Relaxed structures from a DFT study of MoCl5 adsorbed on Si(100)-(2×1), with one Cl on each dimer atom

They can include metastable forms and reference structures, such as a clean host or a free molecule. Learned potentials proposed many of the starting structures, and made any amorphous part.

A slab (Cl13H16MoSi56, net moment 1 μB), relaxed in r2SCAN+rVV10 with the first 32 atoms held:
86
Lattice="10.8715 0 0 0 10.8715 0 0 0 32" pbc="T T F"
H 0.805 0.805 5.004
H 6.24 0.804 5
H 1.913 1.913 5.004
H 7.35 1.914 5
H 3.523 3.523 5.004
H 8.958 3.522 5
H 4.63 4.63 5.004
H 10.068 4.632 5
H 0.804 6.24 5
H 6.241 6.241 5.004
H 7.348 7.348 5.004
H 1.914 7.35 5
H 3.522 8.958 5
H 8.959 8.959 5.004
H 4.632 10.068 5
H 10.066 10.066 5.004
Si 0 0 5.927
Si 5.436 0 5.927
Si 2.718 2.718 5.927
Si 8.154 2.718 5.927
Si 0 5.436 5.927
Si 5.436 5.436 5.927
Si 2.718 8.154 5.927
Si 8.154 8.154 5.927
Si 4.077 1.359 7.286
Si 9.513 1.359 7.286
Si 1.359 4.077 7.286
Si 6.795 4.077 7.286
Si 4.077 6.795 7.286
Si 9.513 6.795 7.286
Si 1.359 9.513 7.286
Si 6.795 9.513 7.286
Si 8.132 0.022 8.643
Si 5.458 2.696 8.643
Si 10.85 2.74 8.643
Si 8.175 5.415 8.643
Si 2.696 5.458 8.643
Si 0.022 8.132 8.643
Si 5.415 8.175 8.643
Si 2.74 10.85 8.643
Si 1.359 1.359 9.921
Si 4.078 4.078 9.921
Si 6.795 6.795 9.923
Si 9.512 9.512 9.921
Si 6.795 1.359 10.077
Si 9.513 4.077 10.077
Si 1.359 6.795 10.077
Si 4.077 9.513 10.077
Si -0.001 -0.001 11.241
Si 2.719 2.719 11.242
Si 5.436 5.436 11.246
Si 8.154 8.154 11.246
Si 5.436 0 11.474
Si 8.153 2.719 11.474
Si 0 5.437 11.474
Si 2.719 8.153 11.474
Si 9.578 1.292 12.722
Si 4.012 1.426 12.722
Si 1.426 4.012 12.722
Si 6.73 4.143 12.727
Si 4.143 6.73 12.727
Si 9.447 6.86 12.727
Si 6.86 9.447 12.727
Si 1.292 9.578 12.722
Si 2.215 0.503 13.933
Si 0.504 2.215 13.932
Si 4.932 3.221 13.938
Si 3.221 4.933 13.938
Si 7.651 5.939 13.943
Si 5.939 7.651 13.943
Si 10.369 8.658 13.938
Si 8.657 10.369 13.938
Cl 5.43 2.721 15.873
Cl 10.862 2.726 15.86
Cl 2.721 5.432 15.873
Cl 8.15 5.44 15.876
Cl 5.44 8.15 15.876
Cl 10.869 8.16 15.872
Cl 2.725 10.863 15.862
Cl 8.159 10.87 15.872
Cl 2.757 2.764 18.401
Cl 10.831 10.829 18.411
Mo 1.362 1.364 19.422
Cl 10.584 2.984 19.449
Cl 2.987 10.592 19.451
Cl 1.344 1.35 21.655

A slab (Cl13H16MoSi56, net moment 1 μB), relaxed in r2SCAN+rVV10 with the first 32 atoms held:
86
Lattice="10.8715 0 0 0 10.8715 0 0 0 32" pbc="T T F"
H 0.805 0.805 5.004
H 6.24 0.804 5
H 1.913 1.913 5.004
H 7.35 1.914 5
H 3.523 3.523 5.004
H 8.958 3.522 5
H 4.63 4.63 5.004
H 10.068 4.632 5
H 0.804 6.24 5
H 6.241 6.241 5.004
H 7.348 7.348 5.004
H 1.914 7.35 5
H 3.522 8.958 5
H 8.959 8.959 5.004
H 4.632 10.068 5
H 10.066 10.066 5.004
Si 0 0 5.927
Si 5.436 0 5.927
Si 2.718 2.718 5.927
Si 8.154 2.718 5.927
Si 0 5.436 5.927
Si 5.436 5.436 5.927
Si 2.718 8.154 5.927
Si 8.154 8.154 5.927
Si 4.077 1.359 7.286
Si 9.513 1.359 7.286
Si 1.359 4.077 7.286
Si 6.795 4.077 7.286
Si 4.077 6.795 7.286
Si 9.513 6.795 7.286
Si 1.359 9.513 7.286
Si 6.795 9.513 7.286
Si 8.132 0.022 8.643
Si 5.458 2.696 8.643
Si 10.85 2.74 8.643
Si 8.175 5.414 8.643
Si 2.696 5.458 8.642
Si 0.022 8.132 8.643
Si 5.414 8.176 8.642
Si 2.74 10.85 8.643
Si 1.359 1.36 9.922
Si 4.078 4.079 9.921
Si 6.793 6.794 9.921
Si 9.512 9.513 9.922
Si 6.796 1.36 10.077
Si 9.512 4.076 10.077
Si 1.359 6.795 10.077
Si 4.077 9.513 10.077
Si 0 0 11.245
Si 2.718 2.721 11.242
Si 5.436 5.436 11.246
Si 8.151 8.154 11.242
Si 5.437 0 11.473
Si 8.153 2.719 11.476
Si 0 5.435 11.473
Si 2.719 8.152 11.473
Si 9.578 1.294 12.726
Si 4.013 1.428 12.72
Si 1.425 4.012 12.725
Si 6.729 4.143 12.728
Si 4.143 6.729 12.727
Si 9.444 6.859 12.719
Si 6.86 9.447 12.725
Si 1.295 9.577 12.723
Si 2.218 0.504 13.93
Si 0.506 2.213 13.937
Si 4.932 3.221 13.941
Si 3.221 4.933 13.941
Si 7.651 5.94 13.941
Si 5.939 7.651 13.941
Si 10.368 8.653 13.93
Si 8.659 10.366 13.937
Cl 2.74 0.018 15.862
Cl 0.016 2.71 15.876
Cl 5.425 2.721 15.876
Cl 2.72 5.431 15.874
Cl 8.151 5.448 15.876
Cl 10.853 8.13 15.861
Cl 5.441 8.152 15.874
Cl 8.161 10.856 15.875
Cl 2.755 8.123 18.318
Cl 10.851 0.005 18.416
Mo 1.375 9.49 19.436
Cl 3.05 0.208 19.466
Cl 10.672 7.801 19.459
Cl 1.458 9.403 21.667

A slab (Cl13H16MoSi56, net moment 1 μB), relaxed in r2SCAN+rVV10 with the first 32 atoms held:
86
Lattice="10.8715 0 0 0 10.8715 0 0 0 32" pbc="T T F"
H 0.805 0.805 5.004
H 6.24 0.804 5
H 1.913 1.913 5.004
H 7.35 1.914 5
H 3.523 3.523 5.004
H 8.958 3.522 5
H 4.63 4.63 5.004
H 10.068 4.632 5
H 0.804 6.24 5
H 6.241 6.241 5.004
H 7.348 7.348 5.004
H 1.914 7.35 5
H 3.522 8.958 5
H 8.959 8.959 5.004
H 4.632 10.068 5
H 10.066 10.066 5.004
Si 0 0 5.927
Si 5.436 0 5.927
Si 2.718 2.718 5.927
Si 8.154 2.718 5.927
Si 0 5.436 5.927
Si 5.436 5.436 5.927
Si 2.718 8.154 5.927
Si 8.154 8.154 5.927
Si 4.077 1.359 7.286
Si 9.513 1.359 7.286
Si 1.359 4.077 7.286
Si 6.795 4.077 7.286
Si 4.077 6.795 7.286
Si 9.513 6.795 7.286
Si 1.359 9.513 7.286
Si 6.795 9.513 7.286
Si 8.132 0.022 8.642
Si 5.458 2.696 8.643
Si 10.85 2.74 8.642
Si 8.175 5.414 8.643
Si 2.697 5.458 8.642
Si 0.022 8.132 8.643
Si 5.414 8.175 8.643
Si 2.74 10.85 8.643
Si 1.358 1.359 9.922
Si 4.077 4.077 9.922
Si 6.795 6.795 9.922
Si 9.514 9.514 9.922
Si 6.795 1.359 10.077
Si 9.513 4.077 10.077
Si 1.36 6.795 10.077
Si 4.077 9.512 10.077
Si 0.001 0 11.246
Si 2.716 2.718 11.242
Si 5.436 5.436 11.245
Si 8.154 8.156 11.242
Si 5.436 -0.001 11.473
Si 8.156 2.717 11.473
Si 0.002 5.436 11.473
Si 2.718 8.154 11.476
Si 9.579 1.293 12.727
Si 4.009 1.423 12.72
Si 1.425 4.011 12.725
Si 6.731 4.141 12.723
Si 4.143 6.729 12.727
Si 9.449 6.863 12.72
Si 6.861 9.448 12.725
Si 1.294 9.579 12.728
Si 2.216 0.504 13.941
Si 0.505 2.215 13.94
Si 4.933 3.217 13.931
Si 3.224 4.93 13.937
Si 7.655 5.939 13.93
Si 5.943 7.649 13.937
Si 10.368 8.656 13.941
Si 8.658 10.368 13.94
Cl 2.717 0.012 15.875
Cl 0.007 2.717 15.874
Cl 5.42 2.696 15.862
Cl 2.727 5.419 15.876
Cl 8.178 5.452 15.861
Cl 5.454 8.145 15.877
Cl 10.862 8.157 15.875
Cl 8.157 10.867 15.874
Cl 8.193 2.675 18.331
Cl 5.433 5.445 18.414
Mo 6.818 4.053 19.441
Cl 5.233 2.373 19.462
Cl 8.503 5.632 19.468
Cl 6.894 3.973 21.672

A slab (Cl13H16MoSi56, net moment 1 μB), relaxed in r2SCAN+rVV10 with the first 32 atoms held:
86
Lattice="10.8715 0 0 0 10.8715 0 0 0 32" pbc="T T F"
H 0.8 0.8 5
H 6.24 0.8 5
H 1.91 1.91 5
H 7.35 1.91 5
H 3.52 3.52 5
H 8.96 3.52 5
H 4.63 4.63 5
H 10.07 4.63 5
H 0.8 6.24 5
H 6.24 6.24 5
H 1.91 7.35 5
H 7.35 7.35 5
H 3.52 8.96 5
H 8.96 8.96 5
H 4.63 10.07 5
H 10.07 10.07 5
Si 0 0 5.93
Si 5.44 0 5.93
Si 2.72 2.72 5.93
Si 8.15 2.72 5.93
Si 0 5.44 5.93
Si 5.44 5.44 5.93
Si 2.72 8.15 5.93
Si 8.15 8.15 5.93
Si 4.08 1.36 7.29
Si 9.51 1.36 7.29
Si 1.36 4.08 7.29
Si 6.8 4.08 7.29
Si 4.08 6.8 7.29
Si 9.51 6.8 7.29
Si 1.36 9.51 7.29
Si 6.8 9.51 7.29
Si 8.134 0.022 8.648
Si 5.46 2.699 8.646
Si 10.85 2.741 8.645
Si 8.178 5.416 8.648
Si 2.699 5.46 8.646
Si 0.022 8.134 8.647
Si 5.416 8.178 8.648
Si 2.74 10.85 8.644
Si 1.36 1.359 9.924
Si 4.079 4.079 9.926
Si 6.796 6.795 9.927
Si 9.516 9.515 9.928
Si 6.796 1.362 10.081
Si 9.514 4.078 10.081
Si 1.36 6.796 10.08
Si 4.078 9.516 10.081
Si 2.719 2.717 11.245
Si 5.437 5.437 11.25
Si 8.157 8.155 11.247
Si 0.002 0.003 11.25
Si 5.437 0.004 11.477
Si 8.155 2.719 11.479
Si 0.001 5.437 11.477
Si 2.718 8.157 11.477
Si 9.58 1.296 12.732
Si 4.012 1.427 12.729
Si 1.425 4.01 12.723
Si 6.731 4.144 12.731
Si 4.142 6.733 12.727
Si 9.449 6.862 12.73
Si 6.864 9.451 12.724
Si 1.295 9.581 12.731
Si 2.216 0.506 13.944
Si 0.505 2.218 13.945
Si 4.931 3.225 13.941
Si 3.219 4.935 13.934
Si 7.65 5.944 13.942
Si 5.94 7.656 13.935
Si 10.369 8.659 13.944
Si 8.658 10.37 13.945
Cl 2.718 0.008 15.878
Cl 0.012 2.719 15.879
Cl 5.419 2.729 15.881
Cl 2.696 5.421 15.865
Cl 8.144 5.455 15.881
Cl 5.453 8.178 15.866
Cl 10.867 8.158 15.878
Cl 8.158 10.863 15.879
Cl 2.669 8.202 18.329
Cl 5.434 5.442 18.43
Cl 2.362 5.247 19.472
Mo 4.041 6.832 19.451
Cl 5.622 8.514 19.475
Cl 3.948 6.922 21.681
